Relaxed point defects in BiLuB2O6 (R-3)

Each is one defect in a periodic cell, named by the atoms that it adds and removes. Nearby atoms may have rearranged, and its site needn't be the most stable one. Unless it was free, the lattice is the bulk crystal's, which may come from another functional.

One O vacancy (B16Bi8Lu8O47), relaxed in r2SCAN:
79
Lattice="5.0247 8.703 0 5.0247 -8.703 0 0 5.802 -11.0781" pbc="T T T"
Bi 7.428 1.407 -11.021
Bi 4.96 5.737 -11.016
O 3.299 -0.435 -9.756
O 8.692 2.853 -9.721
O 3.583 3.206 -9.66
O 5.836 4.003 -9.656
O 0.675 4.098 -9.692
O 8.159 5.905 -9.744
B 7.548 7.141 -9.737
O 6.169 7.241 -9.69
O 5.764 10.408 -9.719
B 5.047 11.591 -9.736
B 4.937 2.956 -9.569
O 3.056 6.117 -9.571
B 2.52 7.382 -9.555
O 3.37 8.476 -9.641
O 6.182 -1.156 -9.51
O 5.385 1.671 -9.462
Lu 5.189 8.747 -8.352
Lu 7.621 4.263 -8.335
Lu 2.381 4.448 -8.304
Lu 4.85 -0.045 -8.242
O 2.293 0.415 -7.231
O 6.988 2.584 -7.083
O 4.194 4.73 -7.054
B 7.527 1.332 -7.015
O 9.354 4.612 -6.982
O 6.461 5.516 -6.967
B 5.106 5.766 -7.03
O 4.68 7.075 -7.019
O 3.874 9.859 -7.001
B 4.991 -2.891 -6.882
O 6.67 0.242 -6.906
B 2.71 1.656 -6.917
O 1.93 2.761 -6.904
O 1.343 5.837 -6.896
O 4.28 -1.702 -6.839
Bi 4.87 2.805 -5.762
Bi 2.617 7.297 -5.562
Bi 7.437 7.155 -5.481
Bi 9.953 2.851 -5.442
O 3.377 -3.145 -4.235
O 5.774 -1.235 -4.198
B 5.048 -0.055 -4.181
O 5.688 1.154 -4.152
O 6.123 -4.381 -4.149
O 3.667 -0.093 -4.141
O 8.619 0.258 -4.082
O 0.81 1.102 -4.139
O 3.128 3.059 -4.143
B 2.488 4.276 -4.128
B 7.547 4.457 -4.055
O 3.189 5.451 -4.052
O 8.13 3.2 -4.041
O 5.45 7.465 -3.971
B 4.957 8.737 -4.037
O 6.228 4.64 -3.91
Lu 5.13 -2.873 -2.815
Lu 2.594 1.382 -2.805
Lu 7.379 1.526 -2.767
Lu 4.918 5.771 -2.691
B 5.05 -5.84 -1.519
O 4.56 -4.555 -1.514
O 6.848 -2.55 -1.451
O 3.88 -1.662 -1.481
O 1.946 -0.271 -1.476
O 9.208 1.789 -1.518
O 1.386 2.647 -1.461
B 2.51 -1.522 -1.446
B 7.537 -1.364 -1.376
O 6.86 -0.161 -1.385
O 4.291 1.732 -1.411
O 6.342 2.94 -1.359
O 6.722 6.068 -1.351
B 4.963 2.929 -1.33
O 4.261 4.125 -1.275
O 3.898 7.309 -1.335
Bi 5.045 -8.604 -0.066
Bi 2.608 -4.307 -0.042
